Relaxed structures: P21/m MoTe2(001) on P42/mnm SnO2(110)

2 cells of MoTe2(001) on 2 of SnO2(110), with [100] along [001]; the film is strained by +1.2% and −3.9% in the plane and +2.4% along its normal. The learned potential PET-MAD placed the film on the substrate, for up to three pairs of terminations. DFT then relaxed up to 6 Å on each side of the interface, with the rest of the substrate held and the rest of the film rigid, and the same atoms of each slab alone.

The interface (8 Mo, 48 O, 24 Sn and 16 Te atoms), relaxed in r2SCAN+rVV10:
96
Lattice="6.4097 0 0 0 6.7203 0 0 0 46.08" pbc="T T F"
O 3.204 0 6.542
O 6.409 0 6.542
O 1.602 2.111 7.715
O 4.807 2.111 7.715
O 1.602 4.6 7.712
O 4.806 4.6 7.712
Sn 1.602 6.716 7.707
Sn 4.807 6.716 7.707
Sn 3.204 3.356 7.978
Sn 6.409 3.356 7.978
O 0.001 6.716 9.155
O 3.206 6.716 9.155
O -0.001 3.359 9.971
O 3.204 3.359 9.971
O 1.603 1.313 11.248
O 4.807 1.313 11.248
O 1.602 5.403 11.249
O 4.807 5.403 11.249
Sn 0 6.718 11.201
Sn 3.205 6.718 11.201
Sn 1.602 3.358 11.291
Sn 4.807 3.358 11.291
O 0 3.36 12.547
O 3.205 3.36 12.547
O 0 0 13.295
O 3.205 0 13.295
Sn 1.602 0 14.601
Sn 4.807 0 14.601
O 1.602 2.054 14.601
O 4.807 2.054 14.601
Sn 0 3.36 14.601
Sn 3.205 3.36 14.601
O 1.602 4.666 14.601
O 4.807 4.666 14.601
O 0 0 15.907
O 3.205 0 15.907
O 0 3.36 16.655
O 3.205 3.36 16.655
Sn 0 0 17.961
Sn 3.205 0 17.961
O 1.602 1.306 17.961
O 4.807 1.306 17.961
Sn 1.602 3.36 17.961
Sn 4.807 3.36 17.961
O 1.602 5.414 17.961
O 4.807 5.414 17.961
O 0 3.36 19.267
O 3.205 3.36 19.267
O 0 0 20.015
O 3.205 0 20.015
Sn 1.603 0.001 21.272
Sn 4.808 0.001 21.276
O 1.603 2.046 21.322
O 4.807 2.046 21.332
O 1.603 4.677 21.323
O 4.807 4.676 21.332
Sn 0.002 3.361 21.353
Sn 3.203 3.361 21.354
O 0.004 0.003 22.602
O 3.202 0.003 22.602
O 0.011 3.361 23.405
O 3.195 3.362 23.409
Sn 0.005 0.005 24.59
Sn 3.204 0.003 24.589
O 4.809 1.257 24.822
Sn 4.807 3.364 24.794
O 4.809 5.47 24.816
O 1.606 1.26 24.851
Sn 1.601 3.364 24.852
O 1.605 5.468 24.85
O 3.222 3.368 26.031
O 6.388 3.365 26.024
Te 4.607 1.705 28.318
Te 4.607 5.087 28.317
Te 1.345 0.036 28.864
Te 1.343 3.397 28.887
Mo 5.282 0.035 30.311
Mo 5.278 3.396 30.28
Mo 2.952 1.713 30.457
Mo 2.953 5.082 30.457
Te 0.48 1.722 31.857
Te 0.48 5.071 31.857
Te 3.61 0.037 32.449
Te 3.628 3.397 32.437
Te 6.294 0.039 35.518
Te 6.294 3.399 35.518
Te 3.096 1.715 36.12
Te 3.096 5.075 36.12
Mo 5.589 1.717 37.492
Mo 5.589 5.077 37.492
Mo 1.493 0.036 37.69
Mo 1.493 3.396 37.69
Te 3.979 0.035 39.084
Te 3.979 3.395 39.084
Te 0.781 1.717 39.659
Te 0.781 5.077 39.659

The strained slab of P21/m MoTe2(001) alone (8 Mo and 16 Te atoms), relaxed in r2SCAN+rVV10:
24
Lattice="6.4097 0 0 0 6.7203 0 0 0 25.6" pbc="T T F"
Te 4.602 1.721 7.122
Te 4.601 5.082 7.122
Te 1.343 0.041 7.683
Te 1.343 3.401 7.681
Mo 5.285 0.04 9.098
Mo 5.285 3.402 9.098
Mo 2.948 1.724 9.26
Mo 2.948 5.08 9.26
Te 0.482 1.721 10.666
Te 0.482 5.082 10.667
Te 3.621 0.042 11.24
Te 3.623 3.401 11.242
Te 6.248 0.043 14.272
Te 6.248 3.403 14.272
Te 3.05 1.719 14.874
Te 3.05 5.079 14.874
Mo 5.543 1.721 16.246
Mo 5.543 5.081 16.246
Mo 1.446 0.04 16.443
Mo 1.446 3.4 16.443
Te 3.933 0.039 17.838
Te 3.933 3.399 17.838
Te 0.735 1.721 18.413
Te 0.735 5.081 18.413

The interface (8 Mo, 48 O, 24 Sn and 16 Te atoms), relaxed in r2SCAN+rVV10:
96
Lattice="6.4097 0 0 0 6.7203 0 0 0 46.08" pbc="T T F"
O 3.204 0 6.536
O 6.409 0 6.536
O 1.602 2.111 7.709
O 4.807 2.111 7.709
O 1.602 4.6 7.707
O 4.806 4.6 7.707
Sn 1.602 6.716 7.701
Sn 4.807 6.716 7.701
Sn 3.204 3.356 7.972
Sn 6.409 3.356 7.972
O 0.001 6.716 9.149
O 3.206 6.716 9.149
O -0.001 3.359 9.965
O 3.204 3.359 9.965
O 1.603 1.313 11.242
O 4.807 1.313 11.242
O 1.602 5.403 11.244
O 4.807 5.403 11.244
Sn 0 6.718 11.196
Sn 3.205 6.718 11.196
Sn 1.602 3.358 11.285
Sn 4.807 3.358 11.285
O 0 3.36 12.541
O 3.205 3.36 12.541
O 0 0 13.289
O 3.205 0 13.289
Sn 1.602 0 14.596
Sn 4.807 0 14.596
O 1.602 2.054 14.596
O 4.807 2.054 14.596
Sn 0 3.36 14.596
Sn 3.205 3.36 14.596
O 1.602 4.666 14.596
O 4.807 4.666 14.596
O 0 0 15.902
O 3.205 0 15.902
O 0 3.36 16.65
O 3.205 3.36 16.65
Sn 0 0 17.956
Sn 3.205 0 17.956
O 1.602 1.306 17.956
O 4.807 1.306 17.956
Sn 1.602 3.36 17.956
Sn 4.807 3.36 17.956
O 1.602 5.414 17.956
O 4.807 5.414 17.956
O 0 3.36 19.262
O 3.205 3.36 19.262
O 0 0 20.01
O 3.205 0 20.01
O 1.603 2.043 21.316
O 4.808 2.045 21.326
Sn 0.002 3.359 21.347
Sn 3.203 3.359 21.346
O 1.602 4.675 21.314
O 4.808 4.674 21.325
Sn 1.602 6.719 21.266
Sn 4.807 6.719 21.27
O 0.003 6.718 22.594
O 3.201 6.718 22.595
O 0.01 3.361 23.401
O 3.195 3.36 23.397
Sn 0.001 6.719 24.581
Sn 3.2 6.717 24.583
O 1.601 1.253 24.841
O 4.805 1.252 24.806
Sn 1.605 3.357 24.842
Sn 4.808 3.358 24.784
O 1.599 5.462 24.843
O 4.807 5.464 24.814
O 3.226 3.356 26.014
O 6.393 3.354 26.022
Te 5.011 1.634 28.3
Te 5.011 5.017 28.301
Te 1.857 6.686 28.846
Te 1.86 3.325 28.869
Mo 4.339 3.326 30.26
Mo 4.334 6.686 30.291
Mo 0.255 1.642 30.445
Mo 0.255 5.008 30.445
Te 2.733 1.652 31.841
Te 2.734 4.998 31.841
Te 5.978 3.325 32.423
Te 5.995 6.685 32.433
Te 2.295 3.32 35.527
Te 2.295 6.68 35.527
Te 5.481 1.639 36.121
Te 5.481 5 36.121
Mo 2.997 1.638 37.502
Mo 2.997 4.998 37.502
Mo 0.681 3.315 37.692
Mo 0.681 6.675 37.692
Te 4.604 3.314 39.092
Te 4.604 6.674 39.092
Te 1.388 1.635 39.662
Te 1.388 4.995 39.662

The strained slab of P21/m MoTe2(001) alone (8 Mo and 16 Te atoms), relaxed in r2SCAN+rVV10:
24
Lattice="6.4097 0 0 0 6.7203 0 0 0 25.6" pbc="T T F"
Te 5.069 1.626 7.15
Te 5.069 4.986 7.15
Te 1.919 3.307 7.702
Te 1.919 6.667 7.702
Mo 4.395 3.306 9.123
Mo 4.395 6.666 9.123
Mo 0.327 1.626 9.287
Mo 0.327 4.986 9.287
Te 2.803 1.626 10.699
Te 2.803 4.986 10.699
Te 6.047 3.306 11.264
Te 6.047 6.666 11.264
Te 2.161 3.307 14.279
Te 2.161 6.667 14.279
Te 5.347 1.626 14.872
Te 5.347 4.986 14.872
Mo 2.863 1.625 16.254
Mo 2.863 4.985 16.254
Mo 0.547 3.302 16.443
Mo 0.547 6.662 16.443
Te 4.47 3.3 17.843
Te 4.47 6.661 17.843
Te 1.254 1.621 18.414
Te 1.254 4.982 18.414
